Relaxed structures from a DFT study of these cases:
- N on O's site with added H near the interface of amorphous Al2O3 on bixbyite In2O3(001)
- N on O's site near the interface of amorphous Al2O3 on bixbyite In2O3(001)

They can include metastable forms and reference structures, such as a clean host or a free molecule. Learned potentials proposed many of the starting structures, and made any amorphous part.

A periodic cell (Al44In48NO137, charge +2, net moment 1 μB), relaxed in r2SCAN:
230
Lattice="10.1571 0 0 0 10.1571 0 0 0 26.5713" pbc="T T T"
O 6.513 4.056 0.11
O 1.989 4.53 0.3
O 3.894 9.485 0.343
In 2.69 7.79 0.952
In 7.894 2.713 1.104
In 0.095 4.973 1.082
In 7.614 7.771 1.135
In 0.225 9.851 1.063
In 5.307 0.589 1.237
In 2.717 2.788 1.243
In 5.359 5.447 1.256
O 9.324 1.261 2.088
O 1.203 6.453 2.139
O 6.319 9.113 2.125
O 4.212 4.047 2.226
O 4.012 6.807 2.334
O 1.725 9.184 2.409
O 3.672 1.345 2.544
O 8.746 4.152 2.472
O 6.799 6.361 2.519
O 9.079 8.679 2.461
O 6.512 1.761 2.614
O 1.378 3.64 2.686
In 7.828 0.139 3.31
In 2.656 5.261 3.304
In 0.477 7.776 3.639
In 9.973 2.692 3.673
In 5.514 7.783 3.655
In 4.919 2.689 3.753
In 2.657 0.173 3.983
In 7.787 5.243 4.045
O 1.337 1.716 4.837
O 6.433 3.702 4.819
O 9.097 6.832 4.799
O 3.997 8.743 4.761
O 8.733 1.286 4.863
O 3.646 4.156 4.9
O 1.721 6.369 4.884
O 6.783 9.216 4.851
O 6.307 6.46 5.23
O 1.238 9.127 5.205
O 4.084 1.357 5.28
O 9.195 4.049 5.256
In 0.136 0.508 6.205
In 2.666 2.727 6.207
In 7.761 2.713 6.205
In 5.199 4.925 6.213
In 0.14 5.611 6.205
In 2.654 7.8 6.2
In 7.739 7.798 6.191
In 5.212 9.981 6.19
O 6.317 1.378 7.174
O 1.242 4.073 7.202
O 4.078 6.462 7.19
O 9.171 9.136 7.182
O 6.768 4.138 7.546
O 1.688 1.303 7.595
O 9.086 1.742 7.634
O 8.712 6.383 7.552
O 6.389 8.768 7.622
O 3.612 9.229 7.561
O 3.99 3.688 7.668
O 1.319 6.857 7.662
In 7.732 0.181 8.372
In 2.655 5.271 8.399
In 0.463 2.721 8.73
In 5.539 2.718 8.728
In 4.83 7.818 8.726
In 9.924 7.806 8.752
In 2.64 0.188 9.105
In 7.725 5.267 9.057
O 9.076 3.679 9.847
O 6.371 6.842 9.83
O 6.763 1.291 9.932
O 3.987 1.766 9.927
O 8.687 9.241 9.937
O 1.676 4.158 9.97
O 3.592 6.408 9.953
O 1.285 8.783 9.978
O 6.309 4.074 10.293
O 9.142 6.458 10.324
O 4.034 9.176 10.347
O 1.215 1.387 10.387
In 7.73 2.728 11.235
In 0.093 4.897 11.247
In 5.181 5.619 11.226
In 7.691 7.804 11.24
In 5.186 0.554 11.268
In 2.642 2.756 11.289
In 2.655 7.829 11.307
In 0.061 10.023 11.303
O 4.07 4.096 12.214
O 6.237 9.135 12.216
O 1.202 6.433 12.265
O 9.12 1.384 12.385
O 6.375 1.829 12.641
O 8.691 4.145 12.589
O 6.735 6.354 12.586
O 9.06 8.784 12.64
O 3.966 6.868 12.689
O 3.593 1.405 12.799
O 1.324 3.666 12.784
O 1.609 9.195 12.905
In 7.615 0.141 13.393
In 2.634 5.337 13.435
In 9.886 2.789 13.847
In 4.888 2.856 13.792
In 0.333 7.657 13.762
In 5.544 7.684 13.854
In 7.782 5.287 14.117
In 2.514 0.373 14.193
O 8.824 6.974 14.745
O 3.724 4.362 14.88
O 6.908 8.999 14.878
N 4.053 8.953 14.975
O 0.835 1.324 15.106
O 6.57 3.625 15.058
O 1.721 6.712 15.111
O 5.543 1.311 15.234
O 8.437 1.278 15.181
O 9.238 4.161 15.291
O 6.083 6.202 15.333
Al 6.998 2.057 15.797
Al 8.018 8.078 15.86
Al 4.619 0.197 16.207
Al 9.725 0.56 16.186
O 3.121 1.152 16.212
O 3.532 8.539 16.172
O 1.457 3.857 16.336
Al 6.006 4.781 16.324
Al 3.1 4.527 16.494
O 9.389 9.054 16.55
Al 10.021 4.781 16.72
Al 2.271 7.308 16.659
Al 1.746 2.095 16.774
O 4.679 3.882 17.153
O 9.662 6.42 17.314
O 7.447 4.8 17.384
O 7.26 7.728 17.385
O 7.23 1.999 17.543
O 0.445 1.189 17.599
O 2.91 5.925 17.561
O 5.542 9.867 17.576
O 1.491 8.313 17.898
O 9.709 3.859 18.301
Al 7.882 6.323 18.278
Al 9.879 8.055 18.263
O 2.426 2.846 18.379
Al 7.942 3.398 18.422
Al 5.905 8.181 18.564
Al 6.46 0.745 18.747
Al 4.179 3.109 18.658
O 4.132 7.88 18.862
O 6.334 6.48 19.227
Al 0.698 0.703 19.324
Al 2.61 8.676 19.29
O 4.939 1.682 19.368
Al 1.043 3.614 19.351
Al 3.346 6.15 19.451
O 9.693 9.52 19.454
O 8.961 7.026 19.558
O 6.758 9.344 19.624
O 2.409 0.226 19.672
O 6.872 3.815 19.714
O 4.261 4.507 19.688
O 7.693 1.386 20.003
O 1.812 4.964 20.129
O 0.33 2.208 20.203
O 2.145 7.34 20.299
Al 6.031 5.311 20.538
Al 8.226 9.784 20.635
Al 3.971 0.965 20.809
Al 6.564 2.528 20.966
O 4.385 6.292 21.148
Al 8.61 6.798 21.298
O 3.149 2.456 21.494
Al 3.814 4.191 21.477
Al 9.351 2.259 21.639
Al 1.67 6.161 21.633
O 5.576 1.214 21.748
O 7.362 5.655 21.701
O 3.741 9.499 21.74
O 5.531 3.94 21.802
O 7.908 8.379 21.823
O 9.246 0.5 21.953
O 10.085 6.115 22.042
O 7.832 2.929 22.119
Al 4.03 7.711 22.179
O 0.207 3.4 22.54
O 2.535 4.674 22.59
Al 1.885 2.863 22.826
O 1.524 0.977 22.927
O 2.446 7.335 22.85
Al 6.984 4.248 23.091
Al 2.958 10.144 23.202
Al 0.041 0.059 23.39
Al 9.994 4.961 23.439
Al 6.964 8.31 23.367
Al 5.761 1.19 23.502
O 5.239 7.763 23.484
O 0.143 8.559 23.941
O 6.938 10.038 23.986
O 4.13 0.924 24.111
O 6.156 5.419 24.148
O 6.194 2.745 24.158
O 8.46 4.678 24.179
O 7.976 7.385 24.445
Al 1.788 7.698 24.54
O 1.728 3.169 24.602
O 0.917 5.865 24.567
O 9.528 1.073 24.744
O 2.519 9.35 24.652
Al 4.862 6.374 24.89
Al 2.371 4.893 25.208
O 4.146 4.598 25.289
Al 7.509 5.802 25.276
Al 7.965 0.381 25.374
Al 9.473 7.792 25.402
O 3.166 6.816 25.457
Al 0.509 2.268 25.558
Al 5.301 3.28 25.579
Al 3.249 0.483 25.749
O 6.045 6.748 26.287
O 0.904 8.081 26.319
O 8.644 9.175 26.304
O 4.244 2.021 26.426
O 1.616 1.179 26.516
O 6.967 1.201 26.504
O 9.625 3.238 26.543
O 8.818 6.355 26.546

A periodic cell (Al44In48NO137, charge +4, net moment 1 μB), relaxed in r2SCAN:
230
Lattice="10.1571 0 0 0 10.1571 0 0 0 26.5713" pbc="T T T"
O 6.719 4.143 0.048
O 2.137 4.555 0.163
O 3.902 9.348 0.31
In 0.196 4.956 1.004
In 2.632 7.745 0.994
In 0.218 9.814 1.075
In 7.963 2.73 1.166
In 2.766 2.78 1.176
In 5.31 5.415 1.166
In 7.633 7.726 1.177
In 5.259 0.503 1.292
O 9.325 1.243 2.072
O 1.217 6.423 2.122
O 6.336 9.086 2.131
O 4.267 3.987 2.19
O 4.004 6.76 2.31
O 1.722 9.151 2.416
O 3.669 1.312 2.54
O 8.827 4.169 2.473
O 6.765 6.301 2.49
O 9.094 8.655 2.464
O 6.529 1.731 2.573
O 1.415 3.629 2.589
In 7.845 0.124 3.325
In 2.688 5.225 3.299
In 4.945 2.662 3.747
In 10.025 2.699 3.665
In 0.493 7.749 3.654
In 5.521 7.733 3.652
In 2.671 0.153 3.991
In 7.808 5.226 4.027
O 4.019 8.719 4.746
O 8.771 1.28 4.846
O 1.369 1.72 4.823
O 6.463 3.677 4.804
O 9.114 6.812 4.79
O 6.801 9.191 4.841
O 3.676 4.134 4.881
O 1.746 6.348 4.866
O 9.229 4.036 5.245
O 6.335 6.439 5.221
O 1.263 9.115 5.205
O 4.11 1.337 5.271
In 0.164 0.503 6.198
In 2.701 2.713 6.207
In 7.795 2.702 6.194
In 5.232 4.907 6.204
In 0.168 5.592 6.201
In 2.685 7.782 6.193
In 7.766 7.783 6.186
In 5.242 9.966 6.182
O 6.349 1.368 7.165
O 1.28 4.063 7.201
O 4.112 6.446 7.188
O 9.201 9.128 7.171
O 6.805 4.128 7.538
O 8.751 6.376 7.543
O 1.721 1.294 7.588
O 9.12 1.737 7.626
O 6.424 8.758 7.617
O 3.645 9.217 7.553
O 4.027 3.677 7.66
O 1.358 6.843 7.653
In 7.767 0.176 8.356
In 2.694 5.262 8.396
In 0.499 2.713 8.722
In 5.58 2.711 8.718
In 4.865 7.812 8.712
In 9.97 7.805 8.73
In 7.769 5.256 9.041
In 2.68 0.187 9.095
O 6.409 6.836 9.818
O 6.809 1.288 9.928
O 4.025 1.772 9.94
O 9.12 3.676 9.853
O 8.733 9.245 9.927
O 1.717 4.154 9.971
O 3.633 6.406 9.967
O 1.323 8.786 9.968
O 6.355 4.066 10.293
O 9.188 6.455 10.309
O 4.077 9.179 10.341
O 1.254 1.388 10.389
In 5.232 0.556 11.247
In 7.779 2.729 11.227
In 0.142 4.9 11.232
In 5.23 5.616 11.2
In 7.743 7.803 11.194
In 2.673 2.758 11.289
In 2.695 7.84 11.292
In 0.095 10.021 11.287
O 4.093 4.135 12.21
O 1.252 6.439 12.242
O 6.293 9.137 12.194
O 9.17 1.383 12.397
O 6.413 1.837 12.633
O 8.763 4.145 12.609
O 6.807 6.332 12.566
O 9.076 8.772 12.643
O 4.01 6.941 12.738
O 3.622 1.418 12.844
O 1.388 3.666 12.818
O 1.625 9.198 12.899
In 7.658 0.153 13.377
In 2.675 5.367 13.443
In 4.929 2.903 13.747
In 0.345 7.645 13.73
In 5.653 7.684 13.768
In 9.941 2.789 13.855
In 7.871 5.297 14.121
In 2.464 0.406 14.18
O 8.866 6.986 14.83
O 3.852 4.468 14.892
O 6.862 9.028 14.867
O 6.611 3.684 15.033
O 1.726 6.679 15.059
O 0.84 1.308 15.163
O 8.449 1.256 15.186
O 5.584 1.39 15.206
N 3.996 8.981 15.172
O 9.262 4.103 15.363
O 6.204 6.292 15.35
Al 7.059 2.128 15.771
Al 7.918 8.063 15.857
O 3.65 8.123 15.991
Al 4.686 0.36 16.222
Al 9.713 0.547 16.226
O 3.135 1.157 16.273
O 1.543 3.848 16.345
Al 6.017 4.825 16.279
Al 3.156 4.607 16.479
O 9.269 9.056 16.627
Al 10.097 4.7 16.771
Al 1.689 7.029 16.788
Al 1.76 2.106 16.855
O 4.704 3.949 17.186
O 0.069 6.416 17.266
O 7.482 4.865 17.39
O 7.227 7.725 17.431
O 7.232 2.08 17.526
O 0.411 1.216 17.64
O 2.909 5.974 17.591
O 5.577 9.937 17.552
O 1.424 8.49 17.786
Al 9.8 8.118 18.255
O 9.744 3.907 18.394
Al 7.566 6.31 18.402
O 2.396 2.883 18.476
Al 7.958 3.431 18.476
Al 5.861 8.336 18.538
Al 6.459 0.845 18.739
Al 4.154 3.192 18.689
O 4.112 8.079 18.833
O 6.048 6.534 19.229
Al 2.525 8.742 19.164
Al 0.641 0.728 19.368
O 4.916 1.741 19.352
Al 3.607 6.353 19.365
Al 1.058 3.609 19.52
O 8.844 6.951 19.457
O 9.652 9.514 19.51
O 6.745 9.429 19.617
O 2.353 0.251 19.677
O 6.822 3.925 19.7
O 4.184 4.595 19.715
O 7.672 1.49 19.965
O 2.06 7.266 20.025
O 0.27 2.204 20.276
O 1.817 4.768 20.613
Al 5.879 5.33 20.599
Al 8.181 9.869 20.655
Al 3.923 0.985 20.791
Al 6.513 2.596 20.949
O 4.338 6.409 21.135
Al 8.485 6.82 21.259
Al 1.483 6.35 21.442
O 3.065 2.425 21.484
Al 3.62 4.199 21.522
O 5.557 1.229 21.71
Al 9.336 2.315 21.734
O 7.197 5.755 21.728
O 3.696 9.51 21.726
O 5.422 3.956 21.784
O 7.879 8.42 21.785
O 9.148 0.553 22.001
O 9.958 6.146 21.975
O 7.801 3.039 22.072
Al 3.975 7.76 22.192
O 0.231 3.413 22.647
O 2.325 7.328 22.697
O 1.458 0.925 22.939
Al 1.913 2.79 22.957
Al 6.846 4.241 23.109
O 2.835 4.439 23.079
Al 2.902 10.127 23.19
Al 10.126 0.04 23.405
Al 9.896 4.987 23.422
Al 6.989 8.348 23.352
Al 5.706 1.172 23.462
O 5.24 7.845 23.458
O 0.069 8.532 23.932
O 6.91 10.052 23.987
O 4.087 0.887 24.099
O 6.181 2.72 24.11
O 8.329 4.711 24.136
O 5.928 5.358 24.246
O 7.883 7.335 24.449
O 0.89 5.812 24.491
Al 1.727 7.591 24.487
O 2.541 9.224 24.598
O 1.766 2.98 24.716
O 9.485 1.054 24.767
Al 4.936 6.688 24.863
Al 2.502 4.781 24.961
O 3.206 6.647 25.201
Al 7.908 0.418 25.39
Al 7.434 5.696 25.387
Al 9.4 7.775 25.399
Al 0.508 2.169 25.608
O 4.311 4.36 25.602
Al 3.234 0.369 25.745
Al 5.568 2.991 25.741
O 6.034 6.818 26.302
O 0.899 7.997 26.27
O 8.584 9.192 26.311
O 6.867 1.4 26.392
O 1.608 1.048 26.54
O 4.272 1.868 26.46
O 9.674 3.224 26.548
O 8.807 6.34 26.537

A periodic cell (Al44In48NO137, charge +2, net moment 1 μB), relaxed in r2SCAN:
230
Lattice="10.1571 0 0 0 10.1571 0 0 0 26.5713" pbc="T T T"
O 6.51 4.048 0.11
O 1.983 4.54 0.281
O 3.889 9.479 0.341
In 2.682 7.785 0.949
In 7.888 2.706 1.104
In 0.093 4.97 1.079
In 7.612 7.767 1.134
In 0.221 9.849 1.062
In 5.3 0.583 1.238
In 2.713 2.796 1.233
In 5.356 5.442 1.248
O 9.317 1.256 2.086
O 1.199 6.452 2.137
O 6.315 9.108 2.124
O 4.208 4.046 2.224
O 4.009 6.803 2.325
O 1.721 9.18 2.408
O 3.665 1.345 2.539
O 8.742 4.148 2.472
O 6.794 6.355 2.516
O 9.076 8.675 2.46
O 6.507 1.755 2.611
O 1.372 3.641 2.676
In 7.823 0.134 3.31
In 2.653 5.259 3.302
In 0.473 7.772 3.64
In 9.97 2.688 3.67
In 5.51 7.776 3.653
In 4.913 2.685 3.751
In 2.654 0.168 3.98
In 7.782 5.236 4.045
O 1.333 1.711 4.832
O 6.428 3.694 4.821
O 9.094 6.824 4.798
O 3.993 8.735 4.759
O 6.779 9.209 4.85
O 8.729 1.28 4.862
O 3.642 4.151 4.9
O 1.719 6.363 4.881
O 6.301 6.453 5.229
O 1.235 9.121 5.205
O 4.082 1.35 5.277
O 9.191 4.041 5.256
In 0.132 0.501 6.203
In 2.663 2.72 6.205
In 7.757 2.705 6.207
In 5.197 4.917 6.216
In 0.139 5.6 6.205
In 2.651 7.791 6.201
In 7.735 7.791 6.191
In 5.208 9.975 6.19
O 6.312 1.372 7.179
O 1.241 4.063 7.202
O 4.075 6.452 7.198
O 9.165 9.129 7.181
O 8.707 6.373 7.55
O 1.688 1.295 7.588
O 9.084 1.733 7.634
O 6.765 4.13 7.553
O 6.387 8.759 7.623
O 3.612 9.221 7.556
O 3.99 3.678 7.67
O 1.318 6.838 7.659
In 7.727 0.175 8.374
In 2.656 5.257 8.408
In 0.466 2.707 8.731
In 5.537 2.713 8.74
In 4.827 7.811 8.727
In 9.919 7.794 8.746
In 2.636 0.182 9.1
In 7.723 5.26 9.062
O 9.075 3.666 9.849
O 6.363 6.837 9.836
O 6.761 1.284 9.94
O 3.982 1.762 9.941
O 1.281 8.78 9.93
O 8.677 9.231 9.94
O 1.682 4.132 9.97
O 3.598 6.393 9.97
O 6.314 4.073 10.306
O 9.133 6.447 10.325
O 4.035 9.171 10.339
O 1.209 1.377 10.387
In 7.736 2.724 11.244
In 0.1 4.877 11.236
In 5.188 5.618 11.248
In 7.676 7.801 11.236
In 5.175 0.552 11.278
In 2.635 2.731 11.315
In 2.644 7.827 11.286
In 0.055 10.005 11.296
O 4.066 4.096 12.222
O 1.22 6.407 12.204
O 6.22 9.139 12.24
O 9.126 1.371 12.399
O 6.373 1.838 12.637
O 8.721 4.129 12.608
O 6.746 6.357 12.603
O 3.976 6.925 12.73
O 9.018 8.761 12.651
O 3.58 1.366 12.845
O 1.343 3.656 12.802
O 1.545 9.162 12.783
In 7.611 0.15 13.401
In 2.647 5.343 13.445
In 0.31 7.608 13.697
In 4.879 2.839 13.801
In 9.931 2.759 13.869
In 5.552 7.708 13.876
In 7.828 5.291 14.12
In 2.512 0.198 14.187
O 8.852 6.964 14.828
O 3.836 4.423 14.881
O 6.896 9.012 14.895
O 1.695 6.62 14.987
O 0.901 1.246 15.121
O 6.616 3.64 15.057
O 5.637 1.293 15.192
O 8.494 1.267 15.197
N 3.875 8.963 15.203
O 9.289 4.148 15.322
O 6.152 6.243 15.336
Al 7.064 2.082 15.789
Al 7.979 8.078 15.876
O 3.536 8.085 16.145
Al 4.716 0.219 16.191
Al 9.775 0.527 16.205
O 3.247 1.19 16.285
O 1.561 3.804 16.288
Al 6.03 4.804 16.291
Al 3.17 4.551 16.485
O 9.351 9.038 16.612
Al 0.027 4.765 16.688
Al 1.885 7.14 16.696
Al 1.827 2.06 16.787
O 4.736 3.907 17.161
O 0.192 6.47 17.205
O 7.486 4.883 17.387
O 7.246 7.706 17.415
O 7.264 2.049 17.543
O 0.481 1.194 17.608
O 2.897 5.915 17.578
O 5.578 9.885 17.592
O 1.523 8.484 17.871
O 9.767 3.92 18.284
Al 9.941 8.066 18.265
O 2.452 2.858 18.405
Al 7.995 3.452 18.411
Al 7.661 6.329 18.401
Al 5.862 8.261 18.579
Al 4.203 3.133 18.655
Al 6.497 0.788 18.754
O 4.134 7.932 18.932
Al 0.712 0.704 19.334
O 6.22 6.553 19.322
Al 2.605 8.711 19.277
O 4.98 1.722 19.382
Al 1.079 3.62 19.366
Al 3.345 6.18 19.424
O 8.972 6.926 19.439
O 9.71 9.502 19.488
O 6.782 9.379 19.628
O 2.427 0.26 19.71
O 6.913 3.869 19.703
O 4.299 4.539 19.675
O 7.719 1.419 20.007
O 0.319 2.22 20.189
O 1.882 4.924 20.201
O 2.073 7.337 20.229
Al 5.979 5.311 20.579
Al 8.242 9.807 20.644
Al 3.964 0.987 20.81
Al 6.55 2.554 20.948
O 4.306 6.283 21.181
Al 8.62 6.781 21.252
O 3.137 2.48 21.492
Al 3.76 4.232 21.461
Al 9.337 2.275 21.624
Al 1.682 6.185 21.626
O 5.577 1.229 21.742
O 7.349 5.675 21.687
O 3.75 9.512 21.748
O 5.503 3.949 21.793
O 7.939 8.365 21.785
O 9.24 0.518 21.962
O 10.087 6.114 22.005
O 7.818 2.947 22.108
Al 4.027 7.733 22.191
O 0.202 3.408 22.527
O 2.532 4.687 22.657
Al 1.879 2.872 22.834
O 2.424 7.375 22.827
O 1.523 0.987 22.927
Al 6.975 4.238 23.099
Al 2.956 10.155 23.203
Al 6.983 8.302 23.34
Al 0.041 0.073 23.393
Al 9.991 4.97 23.422
Al 5.764 1.189 23.495
O 5.255 7.763 23.468
O 0.136 8.571 23.94
O 6.948 10.033 23.963
O 4.134 0.927 24.112
O 6.154 5.418 24.142
O 6.192 2.746 24.155
O 8.459 4.68 24.166
O 7.982 7.381 24.43
Al 1.779 7.709 24.531
O 1.711 3.168 24.608
O 0.898 5.885 24.555
O 9.521 1.076 24.748
O 2.515 9.358 24.65
Al 4.862 6.367 24.888
Al 2.368 4.898 25.18
O 4.148 4.596 25.304
Al 7.51 5.804 25.267
Al 7.96 0.371 25.369
O 3.163 6.814 25.423
Al 9.474 7.785 25.397
Al 0.499 2.268 25.565
Al 5.298 3.273 25.581
Al 3.245 0.483 25.751
O 6.045 6.745 26.28
O 0.905 8.082 26.314
O 8.64 9.168 26.3
O 4.239 2.017 26.426
O 1.611 1.179 26.519
O 6.958 1.193 26.495
O 9.614 3.238 26.545
O 8.814 6.354 26.54

A periodic cell (Al44In48NO137, charge +3), relaxed in r2SCAN:
230
Lattice="10.1571 0 0 0 10.1571 0 0 0 26.5713" pbc="T T T"
O 6.525 4.073 0.092
O 1.987 4.543 0.294
O 3.894 9.486 0.336
In 2.689 7.794 0.951
In 7.894 2.72 1.1
In 0.096 4.983 1.081
In 7.617 7.778 1.137
In 0.226 9.855 1.06
In 5.306 0.59 1.234
In 2.719 2.8 1.237
In 5.362 5.453 1.253
O 9.325 1.267 2.08
O 1.209 6.461 2.136
O 6.321 9.119 2.124
O 4.219 4.051 2.219
O 4.016 6.812 2.33
O 1.73 9.191 2.405
O 3.677 1.352 2.538
O 8.752 4.156 2.47
O 6.803 6.364 2.516
O 9.084 8.685 2.459
O 6.518 1.766 2.606
O 1.386 3.648 2.683
In 7.834 0.146 3.302
In 2.664 5.267 3.296
In 0.486 7.785 3.633
In 5.522 7.785 3.649
In 4.928 2.694 3.744
In 9.982 2.695 3.663
In 2.668 0.178 3.974
In 7.798 5.247 4.038
O 1.349 1.722 4.833
O 6.444 3.704 4.814
O 9.111 6.834 4.792
O 4.011 8.75 4.758
O 6.797 9.22 4.847
O 8.745 1.287 4.858
O 3.658 4.162 4.896
O 1.736 6.374 4.88
O 6.322 6.465 5.227
O 1.254 9.131 5.202
O 4.099 1.362 5.275
O 9.209 4.051 5.251
In 0.153 0.513 6.192
In 2.682 2.731 6.195
In 7.777 2.715 6.19
In 5.216 4.927 6.2
In 0.159 5.611 6.189
In 2.672 7.804 6.187
In 7.757 7.802 6.178
In 5.229 9.987 6.177
O 6.334 1.382 7.172
O 1.26 4.078 7.199
O 4.098 6.463 7.183
O 9.193 9.14 7.175
O 6.787 4.138 7.541
O 8.738 6.388 7.542
O 1.709 1.306 7.596
O 9.105 1.748 7.628
O 6.413 8.773 7.618
O 3.635 9.23 7.559
O 4.008 3.688 7.667
O 1.348 6.86 7.658
In 7.755 0.186 8.351
In 2.678 5.273 8.384
In 0.485 2.723 8.714
In 5.562 2.721 8.715
In 4.856 7.817 8.704
In 9.956 7.81 8.727
In 7.756 5.263 9.036
In 2.671 0.192 9.096
O 9.105 3.678 9.849
O 6.397 6.839 9.812
O 6.797 1.291 9.93
O 4.019 1.768 9.939
O 3.621 6.405 9.948
O 8.718 9.25 9.923
O 1.703 4.16 9.966
O 1.313 8.786 9.985
O 6.34 4.07 10.291
O 9.178 6.459 10.306
O 4.067 9.176 10.346
O 1.246 1.391 10.393
In 5.228 0.549 11.248
In 7.758 2.731 11.224
In 0.126 4.9 11.229
In 5.211 5.617 11.198
In 7.732 7.803 11.191
In 2.669 2.766 11.276
In 2.69 7.824 11.289
In 0.08 10.028 11.272
O 4.094 4.111 12.206
O 6.298 9.135 12.196
O 1.233 6.431 12.251
O 9.158 1.382 12.393
O 6.404 1.824 12.645
O 8.733 4.146 12.591
O 6.801 6.339 12.552
O 9.095 8.778 12.629
O 4.001 6.89 12.694
O 3.615 1.408 12.827
O 1.369 3.656 12.805
O 1.664 9.175 12.95
In 7.662 0.142 13.38
In 2.669 5.353 13.437
In 0.337 7.644 13.737
In 9.908 2.798 13.842
In 4.92 2.882 13.761
In 5.644 7.673 13.775
In 7.84 5.293 14.113
In 2.418 0.462 14.162
O 8.856 6.984 14.813
O 3.79 4.399 14.883
O 6.916 9.029 14.886
O 0.786 1.326 15.148
O 6.596 3.616 15.053
O 1.725 6.717 15.068
O 8.417 1.242 15.202
O 5.508 1.323 15.235
N 4.275 8.684 15.241
O 9.251 4.135 15.313
O 6.2 6.212 15.315
Al 6.989 2.047 15.789
O 3.668 7.845 15.904
Al 7.957 8.061 15.88
Al 4.637 0.209 16.212
Al 9.686 0.537 16.236
O 3.058 0.986 16.201
O 1.516 3.795 16.302
Al 6.042 4.786 16.296
Al 3.136 4.542 16.489
O 9.306 9.036 16.648
Al 10.088 4.687 16.728
Al 1.749 2.049 16.805
Al 1.692 7.011 16.815
O 4.711 3.908 17.162
O 0.053 6.394 17.232
O 7.489 4.842 17.403
O 7.221 7.683 17.419
O 7.208 2.02 17.537
O 0.427 1.172 17.634
O 2.828 5.878 17.606
O 5.516 9.865 17.592
O 1.457 8.421 17.884
O 9.728 3.843 18.31
Al 9.846 8.107 18.307
O 2.442 2.821 18.383
Al 7.652 6.301 18.41
Al 7.952 3.388 18.453
Al 5.843 8.233 18.597
Al 4.191 3.137 18.669
Al 6.45 0.776 18.757
O 4.096 7.903 18.861
O 6.198 6.535 19.315
Al 2.578 8.686 19.27
Al 0.683 0.694 19.367
O 4.931 1.696 19.363
Al 1.064 3.596 19.382
Al 3.312 6.157 19.45
O 8.935 6.941 19.462
O 9.666 9.512 19.514
O 6.748 9.376 19.629
O 2.396 0.233 19.69
O 6.853 3.863 19.706
O 4.259 4.529 19.696
O 7.686 1.433 19.98
O 0.319 2.207 20.224
O 1.836 4.928 20.183
O 2.071 7.33 20.248
Al 5.957 5.323 20.601
Al 8.199 9.82 20.67
Al 3.956 0.976 20.818
Al 6.545 2.562 20.967
O 4.311 6.299 21.174
Al 8.603 6.791 21.281
O 3.127 2.467 21.493
Al 3.762 4.205 21.483
Al 1.665 6.176 21.646
O 5.575 1.228 21.738
Al 9.346 2.281 21.668
O 7.338 5.674 21.688
O 3.735 9.511 21.744
O 5.495 3.95 21.81
O 7.907 8.373 21.796
O 9.209 0.524 21.974
O 10.071 6.117 22.021
O 7.82 2.961 22.104
Al 4.015 7.732 22.205
O 0.201 3.418 22.553
O 2.522 4.685 22.639
Al 1.874 2.869 22.85
O 2.415 7.37 22.837
O 1.504 0.985 22.917
Al 6.971 4.242 23.116
Al 2.939 -0.001 23.203
Al 0.027 0.069 23.402
Al 9.98 4.978 23.445
Al 6.966 8.306 23.364
Al 5.752 1.19 23.5
O 5.239 7.77 23.481
O 0.127 8.568 23.939
O 6.937 10.04 23.972
O 4.117 0.937 24.1
O 6.147 5.429 24.143
O 6.187 2.75 24.151
O 8.447 4.679 24.179
O 7.975 7.378 24.436
Al 1.772 7.712 24.545
O 1.724 3.166 24.617
O 0.902 5.88 24.563
O 9.518 1.084 24.75
O 2.506 9.363 24.652
Al 4.856 6.374 24.897
Al 2.369 4.902 25.198
O 4.146 4.602 25.301
Al 7.496 5.799 25.288
Al 7.956 0.383 25.374
O 3.158 6.819 25.434
Al 9.464 7.791 25.403
Al 0.502 2.272 25.572
Al 5.301 3.282 25.582
Al 3.243 0.49 25.752
O 6.04 6.756 26.284
O 0.9 8.085 26.313
O 8.635 9.177 26.3
O 4.242 2.023 26.422
O 1.613 1.183 26.522
O 6.955 1.214 26.492
O 9.619 3.252 26.542
O 8.812 6.36 26.546
